Relaxed structures: PbTiO3/SrZr0.5Sn0.5O3 on GdScO3(001)

Each layer is strained to the substrate's lattice, and an alloy is one ordered cell. In a superlattice, the layers' middles were held while the interfaces relaxed.

A superlattice of the two layers (O72Pb11Sn7Sr13Ti11Zr6), relaxed in r2SCAN:
120
Lattice="5.601 0 0 0 5.601 0 0.0004 -0.0002 48.7852" pbc="T T T"
Pb 0.01 3.046 1.939
O 0.067 5.512 1.921
Pb 2.856 0.179 1.962
O 2.7 2.666 1.956
O 4.172 1.303 3.837
O 4.213 4.108 3.819
Ti 0.013 0.131 3.87
Ti 2.808 2.917 3.916
O 1.41 1.318 3.984
O 1.387 4.116 3.964
Pb 2.818 0.17 5.874
O 2.913 2.728 5.859
Pb 0.017 2.988 5.87
O 5.478 5.51 5.86
O 1.398 1.402 7.723
O 1.402 4.203 7.723
Ti 0 0 7.821
Ti 2.8 2.8 7.821
O 4.199 1.398 7.92
O 4.203 4.199 7.92
O 0.133 0 9.777
Pb 2.81 0 9.777
O 2.667 2.801 9.777
Pb 5.591 2.8 9.777
O 4.199 1.398 11.633
O 4.203 4.199 11.633
Ti 0 0 11.732
Ti 2.8 2.8 11.732
O 1.398 1.402 11.831
O 1.402 4.203 11.831
Pb 2.791 0 13.687
O 5.468 0 13.687
Pb 0.01 2.801 13.687
O 2.934 2.8 13.687
Ti 5.484 0.016 15.649
O 1.48 1.379 15.574
Ti 2.698 2.812 15.635
O 1.468 4.198 15.571
O 4.274 1.41 15.702
O 4.271 4.186 15.714
Pb 2.579 0.05 17.601
O 2.857 2.774 17.61
Pb 5.341 2.854 17.603
O 0.162 5.592 17.603
O 4.259 4.207 19.539
Ti 5.496 0.025 19.572
O 1.503 1.357 19.623
O 4.275 1.401 19.561
Ti 2.665 2.814 19.578
O 1.475 4.203 19.61
Sr 2.75 0.02 21.479
O 2.956 2.819 21.528
Pb 5.444 2.869 21.502
O 5.584 5.55 21.515
Zr 5.597 0.008 23.63
O 3.853 1.08 23.631
O 1.097 1.727 23.633
Sn 2.791 2.805 23.627
O 1.749 4.527 23.613
O 4.517 3.857 23.68
O 0.011 0.006 25.731
Sr 2.796 0.001 25.716
Sr 0.004 2.796 25.73
O 2.781 2.798 25.713
Sn 5.6 -0.001 27.815
O 1.719 1.056 27.822
O 4.542 1.719 27.812
Zr 2.798 2.8 27.814
O 1.054 3.88 27.821
O 3.88 4.544 27.806
O 5.595 -0.001 29.898
O 2.804 2.803 29.917
Sr 5.599 2.798 29.909
Sr 2.801 5.599 29.907
Zr 0 0 32
O 3.856 1.079 31.999
O 1.079 1.745 31.999
Sn 2.801 2.8 32
O 4.522 3.856 32
O 1.745 4.522 32.001
O 0 0.001 34.107
Sr 2.801 0 34.098
Sr 0 2.8 34.098
O 2.801 2.799 34.089
Sn 0 0 36.196
O 1.721 1.055 36.197
O 4.546 1.721 36.197
Zr 2.801 2.8 36.196
O 1.056 3.88 36.195
O 3.88 4.545 36.196
Sr 2.801 0 38.294
Sr 0 2.801 38.294
O 2.801 2.801 38.304
O 0 5.6 38.285
Zr 0.002 0.003 40.392
O 3.857 1.083 40.401
O 1.075 1.749 40.378
Sn 2.797 2.803 40.388
O 4.518 3.861 40.403
O 1.746 4.526 40.38
Sr 2.79 0.011 42.488
Sr 0.008 2.814 42.488
O 2.76 2.797 42.474
O 0.041 5.598 42.498
O 4.551 1.728 44.544
O 3.878 4.553 44.544
Sn 5.597 0.006 44.587
O 1.716 1.06 44.63
Zr 2.805 2.804 44.572
O 1.059 3.89 44.627
Sr 2.809 0 46.711
O 2.886 2.797 46.659
Sr 5.594 2.819 46.708
O 5.505 5.597 46.693
Ti 0.017 0.027 48.637
O 1.213 1.497 48.571
O 1.498 4.362 48.586
O 4.045 1.163 48.716
Sn 2.801 2.807 48.7
O 4.412 4.038 48.718
